Relaxed crystal structures

BaRh5As3 (Cmcm), relaxed in r2SCAN:
{"group": "Cmcm", "cell": {"a": 3.995, "b": 12.687, "c": 12.641}, "sites": [["Ba", "4c", 0, 0.1637, 0.25], ["Rh", "4a", 0, 0, 0], ["Rh", "8f", 0, 0.2004, 0.5683], ["Rh", "8f", 0, 0.4413, 0.1396], ["As", "4c", 0, 0.8947, 0.25], ["As", "8f", 0, 0.3838, 0.5407]]}

BaRh5Sb3 (Cmcm), relaxed in r2SCAN:
{"group": "Cmcm", "cell": {"a": 4.183, "b": 13.375, "c": 13.176}, "sites": [["Ba", "4c", 0, 0.1766, 0.25], ["Rh", "4a", 0, 0, 0], ["Rh", "8f", 0, 0.1918, 0.5682], ["Rh", "8f", 0, 0.448, 0.1394], ["Sb", "4c", 0, 0.9051, 0.25], ["Sb", "8f", 0, 0.3794, 0.5416]]}

CsPd5As3 (Cmcm), relaxed in r2SCAN:
{"group": "Cmcm", "cell": {"a": 3.912, "b": 13.608, "c": 13.451}, "sites": [["Cs", "4c", 0, 0.1479, 0.25], ["Pd", "4a", 0, 0, 0], ["Pd", "8f", 0, 0.2001, 0.5581], ["Pd", "8f", 0, 0.4275, 0.1458], ["As", "4c", 0, 0.8722, 0.25], ["As", "8f", 0, 0.3807, 0.5324]]}

BaPd5As3 (Cmcm), relaxed in r2SCAN:
{"group": "Cmcm", "cell": {"a": 4.001, "b": 13.169, "c": 12.966}, "sites": [["Ba", "4c", 0, 0.1542, 0.25], ["Pd", "4a", 0, 0, 0], ["Pd", "8f", 0, 0.2016, 0.5675], ["Pd", "8f", 0, 0.4412, 0.1453], ["As", "4c", 0, 0.8766, 0.25], ["As", "8f", 0, 0.3835, 0.5399]]}

BaMg5Ga3 (Cmcm), relaxed in r2SCAN:
{"group": "Cmcm", "cell": {"a": 4.437, "b": 14.345, "c": 13.779}, "sites": [["Ba", "4c", 0, 0.1622, 0.25], ["Mg", "4a", 0, 0, 0], ["Mg", "8f", 0, 0.1954, 0.5609], ["Mg", "8f", 0, 0.4417, 0.1447], ["Ga", "4c", 0, 0.8785, 0.25], ["Ga", "8f", 0, 0.3857, 0.5513]]}

KPd5As3 (Cmcm), relaxed in r2SCAN:
{"group": "Cmcm", "cell": {"a": 3.918, "b": 13.245, "c": 13}, "sites": [["K", "4c", 0, 0.1542, 0.25], ["Pd", "4a", 0, 0, 0], ["Pd", "8f", 0, 0.2014, 0.5664], ["Pd", "8f", 0, 0.4412, 0.1442], ["As", "4c", 0, 0.8786, 0.25], ["As", "8f", 0, 0.3822, 0.5407]]}
